Relaxed surfaces of LaNb3O6 (P63/mcm)

Miller indices refer to the conventional cell with roughly a = 5.1 Å, c = 24.5 Å. A slab's termination, or an adsorbate's site, needn't be the most stable one. Unless it was free, the lattice is the bulk crystal's, which may come from another functional.

A (11-26) slab (20 La, 60 Nb and 120 O atoms), relaxed in r2SCAN with the first 74 atoms held:
200
Lattice="8.7723 0 0 0 28.8654 0 0 0 26.459" pbc="T T F"
Nb 0 20.028 11.449
Nb 2.911 20.04 11.43
Nb 5.861 20.04 11.43
O 1.45 21.589 11.397
O 4.386 21.578 11.415
O 7.322 21.589 11.397
La 4.386 9.101 11.616
La 0 23.533 11.616
O 1.45 25.477 11.835
O 4.386 25.488 11.817
O 7.322 25.477 11.835
Nb 0 27.039 11.782
Nb 2.911 27.027 11.802
Nb 5.861 27.027 11.802
O 1.45 6.705 12.126
O 4.386 6.716 12.108
O 7.322 6.705 12.126
O 0 18.032 12.2
O 2.938 18.045 12.18
O 5.834 18.045 12.18
Nb 0 12.146 12.526
Nb 2.911 12.158 12.507
Nb 5.861 12.158 12.507
O 1.448 13.709 12.473
O 4.386 13.696 12.494
O 7.324 13.709 12.473
La 4.386 1.218 12.692
La 0 15.651 12.692
O 0 3.173 12.89
O 2.938 3.16 12.911
O 5.834 3.16 12.911
Nb 1.475 4.711 12.878
Nb 4.386 4.723 12.859
Nb 7.297 4.711 12.878
O 1.448 27.689 13.205
O 4.386 27.701 13.184
O 7.324 27.689 13.205
O 0 10.152 13.276
O 2.936 10.163 13.258
O 5.836 10.163 13.258
O 2.936 20.256 13.55
O 5.836 20.256 13.55
Nb 1.475 18.707 13.583
Nb 4.386 18.695 13.602
Nb 7.297 18.707 13.583
O 0 20.245 13.568
La 0 7.768 13.769
La 4.386 22.2 13.769
Nb 4.386 25.706 13.936
O 2.936 24.144 13.988
O 5.836 24.144 13.988
O 0 24.155 13.97
Nb 1.475 25.694 13.955
Nb 7.297 25.694 13.955
O 0 5.383 14.262
O 2.936 5.372 14.279
O 5.836 5.372 14.279
O 1.448 16.712 14.333
O 7.324 16.712 14.333
O 4.386 16.699 14.353
O 0 12.363 14.647
O 2.938 12.376 14.626
O 5.834 12.376 14.626
Nb 1.475 10.825 14.66
Nb 4.386 10.813 14.679
Nb 7.297 10.825 14.66
La 4.386 14.318 14.845
La 0 28.75 14.845
O 4.386 1.84 15.044
Nb 0 3.39 15.012
Nb 2.911 3.378 15.031
Nb 5.861 3.378 15.031
O 1.448 1.827 15.064
O 7.324 1.827 15.064
O 8.771 8.555 7.714
O 0.065 20.634 8.049
O 5.801 20.834 8.051
O 1.396 16.383 8.169
O 7.349 16.372 8.159
Nb 2.892 14.858 8.283
Nb 5.865 14.852 8.28
Nb 8.768 14.857 8.309
O 4.378 16.317 8.251
La 8.739 18.235 8.444
La 4.381 3.636 8.649
O 2.934 5.774 8.585
O 5.836 5.773 8.585
O 0 5.904 8.597
Nb 4.386 7.284 8.59
Nb 1.447 7.376 8.594
Nb 7.324 7.376 8.594
O 4.387 1.47 8.841
O 2.903 12.963 8.94
O 5.859 12.96 8.94
O 1.441 1.343 9.008
O 7.337 1.333 9.001
O 8.769 12.841 8.954
O 2.991 22.862 9.157
Nb 1.436 21.395 9.294
Nb 4.462 21.371 9.31
Nb 7.304 21.439 9.265
O 0.003 22.879 9.369
O 5.827 22.985 9.433
O 0.001 27.227 9.444
La -0.001 10.451 9.487
La 4.37 24.708 9.588
O 2.978 26.958 9.586
O 5.786 26.953 9.585
Nb 1.554 28.486 9.74
Nb 7.215 28.48 9.738
Nb 4.386 28.572 9.697
O 2.921 8.071 9.891
O 5.851 8.07 9.89
O 1.451 19.408 10.026
O 7.323 19.424 10.026
O -0.001 8.083 10.107
O 4.39 19.414 10.052
Nb 4.383 13.475 10.345
O 8.767 15.032 10.348
O 2.932 15.058 10.333
O 5.831 15.057 10.331
La 8.77 2.523 10.399
Nb 1.479 13.495 10.358
Nb 7.286 13.494 10.357
La 4.382 17.035 10.455
O 4.386 4.474 10.75
Nb 2.9 6.043 10.723
Nb 5.872 6.043 10.723
Nb 0 6.072 10.716
O 1.451 4.517 10.754
O 7.321 4.517 10.754
O 2.936 0.201 11.138
O 5.836 0.2 11.137
O 8.771 0.216 11.082
O 1.443 11.471 11.085
O 4.385 11.475 11.132
O 7.328 11.47 11.085
O 1.454 8.792 15.324
O 7.309 8.79 15.328
O 0 26.36 15.321
O 4.387 8.761 15.366
O 2.951 26.362 15.355
O 5.827 26.371 15.355
Nb 0 17.317 15.749
Nb 2.905 17.351 15.742
Nb 5.868 17.351 15.742
O 1.451 18.88 15.719
O 4.386 18.899 15.738
O 7.321 18.88 15.718
La 0 20.817 16.016
La 4.393 6.42 16.107
O 1.454 22.795 16.133
O 4.386 22.823 16.121
O 7.319 22.795 16.132
Nb 0 24.379 16.109
Nb 2.908 24.366 16.102
Nb 5.866 24.366 16.103
O 0 15.287 16.319
O 1.463 4.041 16.425
O 4.384 4.01 16.407
O 7.315 4.063 16.426
O 2.916 15.299 16.522
O 5.857 15.299 16.522
Nb 2.854 9.348 16.713
Nb 5.914 9.36 16.72
Nb 8.769 9.26 16.773
O 4.381 10.699 16.935
O 1.419 10.905 16.887
O 7.353 10.914 16.886
La 4.402 27.552 16.937
La 0.003 12.926 16.974
O 2.952 0.463 17.059
O 8.771 0.579 17.105
Nb 1.475 2.004 17.206
Nb 4.317 2.057 17.156
Nb 7.339 2.051 17.176
O 5.787 0.585 17.324
O 2.922 7.622 17.442
O 5.792 7.672 17.5
O 1.476 24.888 17.522
O 7.297 24.889 17.522
O 4.387 25.02 17.498
O 8.753 7.562 17.639
La 0.041 5.277 17.771
Nb 1.446 15.955 17.838
Nb 4.386 16.032 17.846
Nb 7.326 15.954 17.838
O 0 17.422 17.87
O 2.933 17.523 17.887
O 5.84 17.522 17.887
La 4.386 19.697 17.963
O 0 21.539 18.214
Nb 1.481 23.011 18.182
Nb 4.386 23.029 18.16
Nb 7.292 23.011 18.182
O 2.982 21.48 18.287
O 5.791 21.48 18.286
O 2.977 2.632 18.405
O 8.715 2.875 18.384
O 0 14.726 18.698

A (10-18) slab (20 La, 60 Nb and 120 O atoms), relaxed in r2SCAN:
200
Lattice="5.0647 0 0 0 42.8207 0 0 0 27.829" pbc="T T F"
O 3.169 8.678 7.723
O 3.25 19.301 7.713
O 1.896 30.089 7.723
O 1.815 40.711 7.713
O 1.226 1.412 8.116
O 3.766 12.184 8.1
O 3.839 22.822 8.116
O 1.298 33.594 8.1
Nb 4.186 10.229 8.249
Nb 4.263 20.864 8.223
Nb 0.879 31.639 8.249
Nb 0.802 42.274 8.223
O 0.744 7.029 8.634
O 0.813 17.667 8.632
O 4.321 28.439 8.634
O 4.252 39.078 8.632
Nb 1.517 8.902 8.937
Nb 1.594 19.544 8.919
Nb 3.548 30.312 8.937
Nb 3.471 40.955 8.919
La 2.306 3.121 8.994
La 2.65 13.881 8.977
La 2.758 24.531 8.994
La 2.415 35.292 8.977
O 3.274 5.618 9.412
O 0.757 10.747 9.405
O 3.353 16.246 9.414
O 0.844 21.393 9.359
O 1.791 27.028 9.412
O 4.308 32.158 9.405
O 1.712 37.657 9.414
O 4.221 42.804 9.359
Nb 4.191 18.272 9.648
Nb 0.874 39.682 9.648
Nb 4.118 7.617 9.658
Nb 0.946 29.027 9.658
O 3.326 9.606 10.021
O 3.403 20.262 9.998
O 1.739 31.017 10.021
O 1.662 41.672 9.998
O 0.79 4.402 10.218
O 4.275 25.813 10.218
O 0.851 15.069 10.258
O 4.214 36.479 10.258
Nb 1.611 6.41 10.453
Nb 1.673 17.063 10.462
Nb 3.454 27.82 10.453
Nb 3.392 38.473 10.462
O 0.735 8.319 10.784
O 0.808 18.98 10.769
O 4.33 29.729 10.784
O 4.257 40.391 10.769
O 3.302 3.218 11.088
O 3.357 13.889 11.14
O 1.763 24.628 11.088
O 1.708 35.299 11.14
Nb 4.156 5.194 11.295
Nb 4.223 15.868 11.327
Nb 0.909 26.605 11.295
Nb 0.841 37.278 11.327
La 0.027 21.134 11.516
La 5.038 42.544 11.516
O 3.281 7.111 11.575
La 5 10.455 11.551
O 3.349 17.787 11.566
O 1.784 28.521 11.575
La 0.064 31.866 11.551
O 1.716 39.197 11.566
O 0.795 2.013 11.962
O 0.802 12.704 12.047
O 4.27 23.423 11.962
O 4.262 34.114 12.047
Nb 1.619 3.98 12.165
Nb 1.656 14.662 12.196
Nb 3.446 25.39 12.165
Nb 3.409 36.073 12.196
O 0.803 5.928 12.38
O 0.863 16.617 12.396
O 4.261 27.338 12.38
O 4.202 38.028 12.396
O 3.339 0.831 12.847
O 1.725 22.242 12.847
O 3.337 11.545 12.919
O 1.728 32.955 12.919
Nb 4.162 2.796 12.995
Nb 0.902 24.207 12.995
Nb 4.183 13.497 13.064
Nb 0.882 34.907 13.064
O 3.311 4.755 13.215
O 3.35 15.452 13.247
O 1.754 26.166 13.215
O 1.715 36.862 13.247
O 4.245 21.061 13.741
O 0.82 42.471 13.741
O 0.793 10.366 13.781
O 4.272 31.776 13.781
Nb 1.662 1.603 13.879
La 2.449 6.956 13.914
Nb 1.662 12.308 13.95
La 2.532 17.661 13.914
Nb 3.403 23.013 13.879
La 2.615 28.366 13.914
Nb 3.403 33.719 13.95
La 2.532 39.071 13.914
O 0.793 3.546 14.048
O 4.272 24.956 14.048
O 0.82 14.261 14.088
O 4.245 35.672 14.088
O 3.311 9.156 14.614
O 1.715 19.87 14.582
O 1.754 30.567 14.614
O 3.35 41.28 14.582
Nb 4.183 0.415 14.765
Nb 4.162 11.115 14.834
Nb 0.882 21.825 14.765
Nb 0.902 32.526 14.834
O 3.337 2.366 14.91
O 1.728 23.777 14.91
O 3.339 13.08 14.982
O 1.725 34.491 14.982
O 0.803 7.983 15.449
O 4.202 18.704 15.433
O 4.261 29.394 15.449
O 0.863 40.115 15.433
Nb 3.409 20.66 15.633
Nb 1.656 42.07 15.633
Nb 1.619 9.932 15.664
Nb 3.446 31.342 15.664
O 0.802 1.208 15.782
O 4.262 22.618 15.782
O 0.795 11.899 15.867
O 4.27 33.309 15.867
La 5 3.456 16.278
O 3.281 6.801 16.254
La 5.038 14.188 16.313
O 1.716 17.535 16.263
La 0.064 24.867 16.278
O 1.784 28.211 16.254
La 0.027 35.598 16.313
O 3.349 38.945 16.263
Nb 4.156 8.717 16.534
Nb 0.841 19.454 16.502
Nb 0.909 30.127 16.534
Nb 4.223 40.864 16.502
O 3.357 0.023 16.689
O 3.302 10.694 16.741
O 1.708 21.433 16.689
O 1.763 32.104 16.741
O 0.735 5.592 17.045
O 4.33 27.003 17.045
O 4.257 16.341 17.06
O 0.808 37.752 17.06
Nb 1.611 7.502 17.376
Nb 3.392 18.259 17.367
Nb 3.454 28.912 17.376
Nb 1.673 39.669 17.367
O 0.79 9.509 17.611
O 4.214 20.253 17.57
O 4.275 30.92 17.611
O 0.851 41.664 17.57
O 3.326 4.305 17.808
O 1.662 15.06 17.831
O 1.739 25.716 17.808
O 3.403 36.47 17.831
Nb 4.118 6.295 18.171
Nb 0.874 17.05 18.181
Nb 0.946 27.705 18.171
Nb 4.191 38.461 18.181
O 0.757 3.164 18.424
O 3.274 8.294 18.417
O 1.712 19.076 18.415
O 4.308 24.574 18.424
O 1.791 29.704 18.417
O 3.353 40.486 18.415
O 4.221 13.929 18.47
O 0.844 35.339 18.47
La 2.306 10.791 18.835
La 2.758 32.201 18.835
La 2.65 0.03 18.852
Nb 1.517 5.009 18.892
Nb 3.471 15.778 18.91
La 2.415 21.441 18.852
Nb 3.548 26.42 18.892
Nb 1.594 37.188 18.91
O 0.744 6.883 19.195
O 4.252 17.655 19.197
O 4.321 28.293 19.195
O 0.813 39.065 19.197
Nb 4.186 3.683 19.58
Nb 0.802 14.458 19.606
Nb 0.879 25.093 19.58
Nb 4.263 35.868 19.606
O 3.766 1.728 19.729
O 1.226 12.5 19.713
O 1.298 23.138 19.729
O 3.839 33.91 19.713
O 3.169 5.233 20.106
O 1.815 16.021 20.116
O 1.896 26.643 20.106
O 3.25 37.431 20.116

A (11-21) slab (20 La, 60 Nb and 120 O atoms), relaxed in r2SCAN with the first 73 atoms held:
200
Lattice="8.7723 0 0 4.3862 24.673 0 0 0 28.4748" pbc="T T F"
O 8.772 9.756 11.943
O 2.936 9.754 11.964
O 5.836 9.754 11.964
O 4.386 19.459 12.126
O 7.324 19.461 12.102
O 10.22 19.461 12.102
La 4.386 5.324 12.348
Nb 2.911 14.566 12.446
Nb 5.861 14.566 12.446
O 4.386 22.046 12.391
O 7.322 22.049 12.37
O 10.222 22.049 12.37
Nb 8.772 14.564 12.468
Nb 2.911 2.185 12.881
Nb 5.861 2.185 12.881
Nb 8.772 2.187 12.858
La 4.386 11.427 12.978
Nb 5.861 20.669 13.075
Nb 8.772 20.666 13.098
Nb 11.683 20.669 13.075
Nb 2.911 8.287 13.51
Nb 5.861 8.287 13.51
Nb 8.772 8.29 13.488
O 1.45 0.805 13.586
O 4.386 0.807 13.565
O 7.322 0.805 13.586
La 4.386 17.53 13.608
O 4.386 3.395 13.83
O 1.448 3.393 13.854
O 7.324 3.393 13.854
O 2.936 13.1 13.992
O 5.836 13.1 13.992
O 8.772 13.098 14.013
O 1.448 6.906 14.217
O 4.386 6.909 14.193
O 7.324 6.906 14.217
La 4.386 23.633 14.237
O 2.938 15.687 14.258
O 5.834 15.687 14.258
O 8.772 15.685 14.282
O 4.386 9.496 14.462
O 7.322 9.494 14.483
O 10.222 9.494 14.483
O 5.834 19.201 14.621
O 8.772 19.199 14.645
O 11.711 19.201 14.621
La 8.772 5.064 14.867
O 5.836 21.789 14.889
O 8.772 21.787 14.91
O 11.709 21.789 14.889
Nb 4.386 14.304 14.987
Nb 7.297 14.306 14.965
Nb 10.248 14.306 14.965
Nb 1.475 1.925 15.4
Nb 4.386 1.927 15.377
Nb 7.297 1.925 15.4
La 8.772 11.167 15.497
Nb 4.386 20.406 15.617
Nb 7.297 20.409 15.594
Nb 10.248 20.409 15.594
Nb 1.475 8.027 16.029
Nb 4.386 8.03 16.007
Nb 7.297 8.027 16.029
O 2.936 0.545 16.105
O 5.836 0.545 16.105
O 8.772 0.547 16.084
La 8.772 17.27 16.127
O 8.772 3.135 16.349
O 2.938 3.133 16.373
O 5.834 3.133 16.373
O 4.386 12.838 16.532
O 7.322 12.84 16.511
O 10.222 12.84 16.511
Nb 2.941 2.623 7.939
Nb 5.832 2.623 7.939
Nb 8.772 2.619 7.89
O 1.438 1.245 8.542
O 7.334 1.245 8.542
O 4.386 1.315 8.541
Nb 8.772 8.781 8.515
Nb 2.945 8.78 8.573
Nb 5.828 8.78 8.573
O 4.386 3.817 8.74
O 1.433 3.881 8.758
O 7.339 3.881 8.758
O 1.441 7.399 9.149
O 7.331 7.399 9.149
O 8.772 13.621 9.112
O 2.902 13.706 9.092
O 5.871 13.706 9.092
La 4.386 17.953 9.132
O 4.386 7.463 9.151
O 8.772 16.157 9.338
O 4.386 9.952 9.402
O 7.33 10.003 9.399
O 10.215 10.003 9.399
O 2.975 16.196 9.375
O 5.797 16.196 9.375
La 4.386 24.038 9.441
O 5.809 19.728 9.707
O 8.772 19.734 9.739
O 11.735 19.728 9.707
La 8.772 5.561 9.84
Nb 4.386 14.721 9.903
Nb 7.276 14.826 9.879
Nb 10.268 14.826 9.879
O 5.805 22.301 9.936
O 11.74 22.301 9.936
O 8.772 22.269 9.999
Nb 4.386 2.435 10.333
Nb 1.481 2.424 10.354
Nb 7.291 2.424 10.354
La 8.772 11.765 10.399
Nb 7.307 20.924 10.537
Nb 10.237 20.924 10.537
Nb 4.386 20.934 10.595
Nb 4.386 8.549 10.964
Nb 7.297 8.555 10.99
Nb 10.248 8.555 10.99
La 8.772 17.755 11.011
O 2.924 1.073 11.079
O 5.848 1.073 11.079
O 8.772 1.06 11.067
O 2.929 3.642 11.329
O 5.843 3.642 11.329
O 8.772 3.629 11.291
O 4.386 13.359 11.529
O 7.325 13.385 11.479
O 10.219 13.385 11.479
O 2.928 7.175 11.707
O 5.844 7.175 11.707
O 8.772 7.186 11.667
O 7.324 15.917 11.733
O 10.221 15.917 11.733
La 8.772 23.869 11.656
O 4.386 15.932 11.75
O 8.772 6.615 16.765
O 2.929 6.683 16.767
O 5.844 6.683 16.767
O 4.386 15.417 16.814
O 7.321 15.422 16.784
O 10.224 15.422 16.784
La 8.772 23.37 16.802
O 2.931 9.218 17.004
O 5.841 9.218 17.004
O 8.772 9.232 16.973
O 4.386 18.964 17.189
O 7.315 18.953 17.15
O 10.23 18.953 17.15
O 4.386 21.533 17.417
O 7.31 21.522 17.403
O 10.235 21.522 17.403
La 4.386 4.796 17.458
Nb 2.906 14.044 17.488
Nb 5.866 14.044 17.488
Nb 8.772 14.045 17.511
Nb 2.923 1.644 17.936
Nb 5.85 1.644 17.936
Nb 8.772 1.606 17.885
La 4.386 10.916 18.008
Nb 5.868 20.165 18.123
Nb 8.772 20.156 18.145
Nb 11.677 20.165 18.123
O 1.424 0.261 18.537
O 4.386 0.31 18.475
O 7.348 0.261 18.537
Nb 8.772 7.838 18.535
Nb 2.928 7.801 18.581
Nb 5.844 7.801 18.581
La 4.386 17.019 18.635
O 1.429 2.837 18.746
O 7.344 2.837 18.746
O 4.386 2.851 18.731
La 8.772 4.669 18.779
O 8.772 12.528 18.99
O 4.386 6.459 19.115
O 2.913 12.538 19.105
O 5.859 12.538 19.105
La 4.386 23.186 19.066
O 1.431 6.484 19.157
O 7.341 6.484 19.157
O 2.952 15.188 19.326
O 5.82 15.188 19.326
O 4.386 9.012 19.374
O 7.345 9.059 19.44
O 10.2 9.059 19.44
O 8.772 15.098 19.361
O 5.82 18.706 19.719
O 11.725 18.706 19.719
O 8.772 18.766 19.734
Nb 7.308 13.793 19.949
Nb 10.237 13.793 19.949
O 5.827 21.336 19.948
O 8.772 21.266 19.948
O 11.718 21.336 19.948
Nb 4.386 13.805 19.957
La 8.772 10.62 20.192
Nb 7.328 19.954 20.542
Nb 10.216 19.954 20.542
Nb 4.386 19.959 20.591

A (11-22) slab (20 La, 60 Nb and 120 O atoms), relaxed in r2SCAN:
200
Lattice="8.7723 0 0 0 25.0599 0 0 0 28.1662" pbc="T T F"
O 1.498 13.519 8.027
O 4.386 13.487 8.008
O 7.275 13.519 8.027
Nb 0 2.232 8.15
Nb 2.943 2.23 8.199
Nb 5.829 2.23 8.199
O 1.419 15.999 8.478
O 4.386 16.014 8.453
O 7.353 15.999 8.478
O 1.44 0.805 8.655
O 7.332 0.805 8.655
O 4.386 0.867 8.661
Nb 0 14.496 8.861
Nb 2.887 14.639 8.881
Nb 5.885 14.639 8.881
O 4.386 3.334 9.12
O 1.436 3.395 9.136
O 7.337 3.395 9.136
La 0 17.717 9.076
La 4.386 11.611 9.184
O 1.426 19.611 9.18
O 4.386 19.601 9.183
O 7.346 19.611 9.18
La 0 23.915 9.342
Nb 0 8.304 9.354
Nb 2.914 8.314 9.367
Nb 5.858 8.314 9.367
O 1.421 22.149 9.666
O 4.386 22.107 9.718
O 7.351 22.149 9.666
O 1.438 6.864 9.845
O 7.335 6.864 9.845
O 4.386 6.966 9.813
Nb 2.92 20.707 10.098
Nb 5.852 20.707 10.098
La 4.386 17.496 10.211
Nb 0 20.725 10.165
O 1.471 9.484 10.318
O 7.301 9.484 10.318
La 0 4.968 10.36
O 4.386 9.473 10.397
O 0 13.057 10.389
O 2.945 13.057 10.357
O 5.827 13.057 10.357
Nb 1.481 1.785 10.587
Nb 4.386 1.791 10.564
Nb 7.292 1.785 10.587
O 0 15.639 10.82
O 2.938 15.59 10.823
O 5.834 15.59 10.823
O 0 0.36 11.157
O 2.924 0.365 11.173
O 5.849 0.365 11.173
Nb 1.484 14.18 11.412
Nb 4.386 14.178 11.443
Nb 7.288 14.18 11.412
O 0 19.026 11.511
O 2.934 19.101 11.495
O 5.839 19.101 11.495
O 0 2.897 11.631
La 0 11.03 11.591
La 4.386 23.503 11.554
O 2.928 2.894 11.666
O 5.845 2.894 11.666
Nb 4.386 7.844 11.749
Nb 1.484 7.829 11.782
Nb 7.288 7.829 11.782
O 2.932 21.593 12.031
O 5.841 21.593 12.031
O 0 21.595 12.086
O 0 6.398 12.318
O 2.933 6.394 12.341
O 5.839 6.394 12.341
Nb 1.482 20.16 12.601
Nb 4.386 20.159 12.614
Nb 7.29 20.16 12.601
La 4.386 4.484 12.798
O 0 8.924 12.836
O 1.446 12.556 12.816
O 4.386 12.555 12.835
O 7.326 12.556 12.816
O 2.93 8.928 12.875
O 5.842 8.928 12.875
La 0 16.96 12.93
Nb 0 1.305 13.063
Nb 2.915 1.298 13.084
Nb 5.857 1.298 13.084
O 1.451 15.103 13.353
O 4.386 15.099 13.383
O 7.321 15.103 13.353
O 1.447 24.922 13.647
O 4.386 24.933 13.628
O 7.326 24.922 13.647
Nb 0 13.647 13.922
Nb 2.91 13.656 13.9
Nb 5.863 13.656 13.9
O 4.386 18.545 14.039
O 1.453 18.552 14.013
O 7.32 18.552 14.013
O 4.386 2.42 14.127
La 4.386 10.483 14.083
La 0 23.013 14.083
O 1.453 2.414 14.153
O 7.32 2.414 14.153
Nb 0 7.318 14.244
Nb 2.91 7.31 14.266
Nb 5.863 7.31 14.266
O 1.447 21.103 14.519
O 4.386 21.093 14.538
O 7.326 21.103 14.519
O 1.451 5.862 14.813
O 4.386 5.867 14.783
O 7.321 5.862 14.813
Nb 0 19.661 15.103
Nb 2.915 19.668 15.082
Nb 5.857 19.668 15.082
La 0 4.005 15.236
O 4.386 8.411 15.331
O 0 12.041 15.331
O 2.93 12.038 15.291
O 5.842 12.038 15.291
O 1.446 8.41 15.351
O 7.326 8.41 15.351
La 4.386 16.481 15.369
Nb 1.482 0.805 15.565
Nb 4.386 0.806 15.552
Nb 7.29 0.805 15.565
O 0 14.568 15.848
O 2.933 14.572 15.825
O 5.839 14.572 15.825
O 0 24.431 16.08
O 2.932 24.432 16.135
O 5.841 24.432 16.135
Nb 1.484 13.137 16.384
Nb 4.386 13.121 16.417
Nb 7.288 13.137 16.384
O 0 18.069 16.535
O 2.928 18.071 16.501
O 5.845 18.071 16.501
La 0 9.936 16.575
La 4.386 22.523 16.612
O 0 1.939 16.655
O 2.934 1.865 16.671
O 5.839 1.865 16.671
Nb 4.386 6.787 16.723
Nb 1.484 6.785 16.754
Nb 7.288 6.785 16.754
O 0 20.606 17.01
O 2.924 20.601 16.993
O 5.849 20.601 16.993
O 0 5.326 17.346
O 2.938 5.376 17.343
O 5.834 5.376 17.343
Nb 1.481 19.181 17.579
Nb 4.386 19.175 17.602
Nb 7.292 19.181 17.579
O 0 7.908 17.777
O 2.945 7.908 17.81
O 5.827 7.908 17.81
O 1.471 11.482 17.848
O 4.386 11.492 17.769
O 7.301 11.482 17.848
La 0 15.997 17.806
Nb 0 0.24 18.002
La 4.386 3.469 17.955
Nb 2.92 0.258 18.069
Nb 5.852 0.258 18.069
O 1.438 14.102 18.321
O 7.335 14.102 18.321
O 4.386 14 18.353
O 4.386 23.918 18.448
O 1.421 23.877 18.5
O 7.351 23.877 18.5
Nb 0 12.661 18.812
Nb 2.914 12.652 18.799
Nb 5.858 12.652 18.799
La 0 22.11 18.825
O 1.426 1.354 18.986
O 4.386 1.364 18.983
O 7.346 1.354 18.986
La 4.386 9.354 18.983
O 1.436 17.571 19.031
O 4.386 17.632 19.046
O 7.337 17.571 19.031
La 0 3.248 19.09
Nb 2.887 6.326 19.285
Nb 5.885 6.326 19.285
Nb 0 6.47 19.305
O 4.386 20.098 19.505
O 1.44 20.161 19.512
O 7.332 20.161 19.512
O 1.419 4.967 19.688
O 4.386 4.951 19.713
O 7.353 4.967 19.688
Nb 0 18.733 20.016
Nb 2.943 18.735 19.967
Nb 5.829 18.735 19.967
O 1.498 7.447 20.14
O 7.275 7.447 20.14
O 4.386 7.479 20.159
